Relaxed surfaces of CoFe9Al4 (R-3m)

Miller indices refer to the conventional cell with roughly a = 4.1 Å, c = 34.9 Å. A slab's termination, or an adsorbate's site, needn't be the most stable one. Unless it was free, the lattice is the bulk crystal's, which may come from another functional.

A (11-20) slab with O added as an adsorbate (20 Al, 5 Co, 45 Fe and 1 O atoms, net moment 106.4 μB), relaxed in RPBE with the first 42 atoms held:
71
Lattice="7.1295 0 0 2.3765 11.7639 0 0 0 22.3725" pbc="T T F"
Al 7.079 4.954 5.647
Al 2.427 6.81 5.647
Al 4.81 0.86 5.791
Fe 2.399 1.773 5.797
Fe 2.371 4.176 5.8
Fe 4.753 5.882 5.793
Fe 7.135 7.588 5.8
Fe 7.107 9.991 5.797
Al 4.696 10.904 5.791
Fe 7.142 2.409 5.905
Fe 4.763 3.442 5.921
Fe 4.743 8.322 5.921
Fe 2.364 9.355 5.905
Co 0 0 5.984
Fe 1.188 5.882 7.782
Co 3.565 0 7.883
Al 1.216 0.873 7.916
Fe 5.959 1.76 7.897
Fe 3.575 2.436 7.87
Fe 1.211 3.437 7.866
Fe 5.971 4.168 7.864
Al 3.576 4.988 7.879
Al 5.93 6.776 7.879
Fe 3.535 7.595 7.864
Fe 8.295 8.327 7.866
Fe 5.931 9.327 7.87
Fe 3.547 10.003 7.897
Al 8.29 10.891 7.916
Co 0 0 9.936
Al 4.747 0.862 9.936
Fe 2.399 1.775 9.936
Fe 7.153 2.438 9.936
Fe 4.77 3.445 9.936
Fe 2.39 4.155 9.936
Al 7.156 4.999 9.936
Fe 4.753 5.882 9.936
Al 2.35 6.765 9.936
Fe 7.116 7.609 9.936
Fe 4.736 8.319 9.936
Fe 2.353 9.326 9.936
Fe 7.107 9.989 9.936
Al 4.759 10.902 9.936
Al 1.22 0.877 11.951
Fe 5.964 1.746 11.967
Fe 3.578 2.435 11.999
Fe 1.222 3.448 12.02
Fe 5.97 4.151 11.971
Al 3.579 4.983 12.018
Al 5.897 6.759 11.998
Fe 3.496 7.559 12.042
Fe 8.282 8.344 11.997
Fe 5.928 9.325 11.99
Fe 3.548 9.998 11.968
Al 8.291 10.895 11.955
Co 5.943 11.762 11.983
Fe 1.208 5.918 12.12
Co 7.13 0.013 13.884
Fe 4.81 3.427 13.905
Fe 4.724 8.373 13.912
Fe 2.35 9.38 13.942
Fe 7.145 2.415 13.955
Fe 7.089 7.584 14.037
Al 4.814 0.861 14.08
Fe 2.409 1.773 14.065
Al 7.049 4.956 14.147
Fe 7.086 9.994 14.071
Al 4.687 10.924 14.08
Fe 2.35 4.186 14.167
Fe 4.748 5.922 14.229
Al 2.344 6.918 14.315
O 3.173 5.6 15.271

A (11-20) slab with O added as an adsorbate (20 Al, 5 Co, 45 Fe and 1 O atoms, net moment 105.8 μB), relaxed in RPBE with the first 42 atoms held:
71
Lattice="7.1295 0 0 2.3765 11.7639 0 0 0 22.3725" pbc="T T F"
Al 7.079 4.954 5.647
Al 2.427 6.81 5.647
Al 4.81 0.86 5.791
Fe 2.399 1.773 5.797
Fe 2.371 4.176 5.8
Fe 4.753 5.882 5.793
Fe 7.135 7.588 5.8
Fe 7.107 9.991 5.797
Al 4.696 10.904 5.791
Fe 7.142 2.409 5.905
Fe 4.763 3.442 5.921
Fe 4.743 8.322 5.921
Fe 2.364 9.355 5.905
Co 0 0 5.984
Fe 1.188 5.882 7.782
Co 3.565 0 7.883
Al 1.216 0.873 7.916
Fe 5.959 1.76 7.897
Fe 3.575 2.436 7.87
Fe 1.211 3.437 7.866
Fe 5.971 4.168 7.864
Al 3.576 4.988 7.879
Al 5.93 6.776 7.879
Fe 3.535 7.595 7.864
Fe 8.295 8.327 7.866
Fe 5.931 9.327 7.87
Fe 3.547 10.003 7.897
Al 8.29 10.891 7.916
Co 0 0 9.936
Al 4.747 0.862 9.936
Fe 2.399 1.775 9.936
Fe 7.153 2.438 9.936
Fe 4.77 3.445 9.936
Fe 2.39 4.155 9.936
Al 7.156 4.999 9.936
Fe 4.753 5.882 9.936
Al 2.35 6.765 9.936
Fe 7.116 7.609 9.936
Fe 4.736 8.319 9.936
Fe 2.353 9.326 9.936
Fe 7.107 9.989 9.936
Al 4.759 10.902 9.936
Co 3.556 0.009 11.979
Al 1.202 0.88 11.951
Fe 5.951 1.764 11.972
Fe 3.568 2.441 11.996
Fe 1.209 3.444 12.008
Fe 5.96 4.175 12.003
Al 3.564 4.993 11.975
Al 5.945 6.789 11.988
Fe 3.562 7.613 12.018
Fe 8.308 8.324 12.001
Fe 5.936 9.339 11.999
Fe 3.547 10.009 11.963
Al 8.276 10.884 11.972
Fe 8.315 5.893 12.108
Co 7.103 0.002 13.888
Fe 4.767 3.418 13.948
Fe 2.4 9.35 13.933
Fe 7.138 2.391 13.967
Fe 4.785 5.84 14.015
Al 4.665 10.968 14.009
Al 4.791 0.846 14.082
Fe 2.396 1.788 14.066
Fe 2.411 4.178 14.074
Fe 7.203 7.461 14.113
Fe 4.776 8.32 14.058
Fe 7.109 9.994 14.133
Al 7.105 4.9 14.209
Al 2.493 6.798 14.204
O 6.293 8.677 15.195

A (11-20) slab with O added as an adsorbate (20 Al, 5 Co, 45 Fe and 1 O atoms, net moment 105.8 μB), relaxed in RPBE with the first 42 atoms held:
71
Lattice="7.1295 0 0 2.3765 11.7639 0 0 0 22.3725" pbc="T T F"
Al 7.079 4.954 5.647
Al 2.427 6.81 5.647
Al 4.81 0.86 5.791
Fe 2.399 1.773 5.797
Fe 2.371 4.176 5.8
Fe 4.753 5.882 5.793
Fe 7.135 7.588 5.8
Fe 7.107 9.991 5.797
Al 4.696 10.904 5.791
Fe 7.142 2.409 5.905
Fe 4.763 3.442 5.921
Fe 4.743 8.322 5.921
Fe 2.364 9.355 5.905
Co 0 0 5.984
Fe 1.188 5.882 7.782
Co 3.565 0 7.883
Al 1.216 0.873 7.916
Fe 5.959 1.76 7.897
Fe 3.575 2.436 7.87
Fe 1.211 3.437 7.866
Fe 5.971 4.168 7.864
Al 3.576 4.988 7.879
Al 5.93 6.776 7.879
Fe 3.535 7.595 7.864
Fe 8.295 8.327 7.866
Fe 5.931 9.327 7.87
Fe 3.547 10.003 7.897
Al 8.29 10.891 7.916
Co 0 0 9.936
Al 4.747 0.862 9.936
Fe 2.399 1.775 9.936
Fe 7.153 2.438 9.936
Fe 4.77 3.445 9.936
Fe 2.39 4.155 9.936
Al 7.156 4.999 9.936
Fe 4.753 5.882 9.936
Al 2.35 6.765 9.936
Fe 7.116 7.609 9.936
Fe 4.736 8.319 9.936
Fe 2.353 9.326 9.936
Fe 7.107 9.989 9.936
Al 4.759 10.902 9.936
Al 1.222 0.874 11.949
Al 8.291 10.898 11.945
Co 3.569 0.005 12.012
Fe 5.978 1.783 11.987
Fe 3.585 2.433 11.997
Fe 1.215 3.451 12.01
Fe 5.958 4.176 11.98
Al 3.549 4.981 12.028
Fe 8.31 5.9 12.044
Al 5.922 6.779 11.994
Fe 3.531 7.589 12.003
Fe 8.288 8.333 12.001
Fe 5.93 9.325 12.003
Fe 3.541 9.997 11.964
Fe 4.804 3.445 13.92
Fe 4.734 8.318 13.947
Co 2.388 11.742 13.862
Fe 2.364 9.343 13.959
Al 4.857 0.869 14.069
Fe 2.457 1.653 14.094
Fe 7.167 2.404 14.058
Al 7.051 5.038 14.1
Fe 4.715 5.895 14.097
Fe 7.114 7.628 14.068
Fe 7.122 10.013 14.072
Al 4.702 10.864 14.061
Fe 2.382 4.147 14.169
Al 2.381 6.79 14.192
O 1.53 2.824 15.215

A (11-20) slab (20 Al, 5 Co and 45 Fe atoms, net moment 105.9 μB), relaxed in RPBE with the first 42 atoms held:
70
Lattice="7.1295 0 0 2.3765 11.7639 0 0 0 22.3725" pbc="T T F"
Al 7.079 4.954 5.647
Al 2.427 6.81 5.647
Al 4.81 0.86 5.791
Fe 2.399 1.773 5.797
Fe 2.371 4.176 5.8
Fe 4.753 5.882 5.793
Fe 7.135 7.588 5.8
Fe 7.107 9.991 5.797
Al 4.696 10.904 5.791
Fe 7.142 2.409 5.905
Fe 4.763 3.442 5.921
Fe 4.743 8.322 5.921
Fe 2.364 9.355 5.905
Co 0 0 5.984
Fe 1.188 5.882 7.782
Co 3.565 0 7.883
Al 1.216 0.873 7.916
Fe 5.959 1.76 7.897
Fe 3.575 2.436 7.87
Fe 1.211 3.437 7.866
Fe 5.971 4.168 7.864
Al 3.576 4.988 7.879
Al 5.93 6.776 7.879
Fe 3.535 7.595 7.864
Fe 8.295 8.327 7.866
Fe 5.931 9.327 7.87
Fe 3.547 10.003 7.897
Al 8.29 10.891 7.916
Co 0 0 9.936
Al 4.747 0.862 9.936
Fe 2.399 1.775 9.936
Fe 7.153 2.438 9.936
Fe 4.77 3.445 9.936
Fe 2.39 4.155 9.936
Al 7.156 4.999 9.936
Fe 4.753 5.882 9.936
Al 2.35 6.765 9.936
Fe 7.116 7.609 9.936
Fe 4.736 8.319 9.936
Fe 2.353 9.326 9.936
Fe 7.107 9.989 9.936
Al 4.759 10.902 9.936
Al 1.216 0.871 11.954
Fe 5.958 1.759 11.974
Fe 3.575 2.436 12
Fe 1.21 3.437 12.005
Fe 5.972 4.165 12.001
Al 3.577 4.987 11.997
Al 5.928 6.772 11.991
Fe 3.534 7.589 12.007
Fe 8.298 8.325 12.002
Fe 5.933 9.326 12.002
Fe 3.549 10.001 11.973
Al 8.291 10.889 11.955
Co 5.941 11.762 11.99
Fe 1.189 5.885 12.093
Fe 4.766 3.441 13.943
Fe 4.744 8.322 13.944
Co 2.377 11.762 13.885
Fe 7.143 2.407 13.963
Fe 2.365 9.353 13.961
Al 4.811 0.859 14.078
Fe 2.402 1.772 14.071
Fe 2.369 4.172 14.075
Fe 4.752 5.884 14.09
Fe 7.136 7.583 14.064
Fe 7.105 9.987 14.076
Al 4.695 10.902 14.079
Al 7.074 4.95 14.219
Al 2.429 6.811 14.226
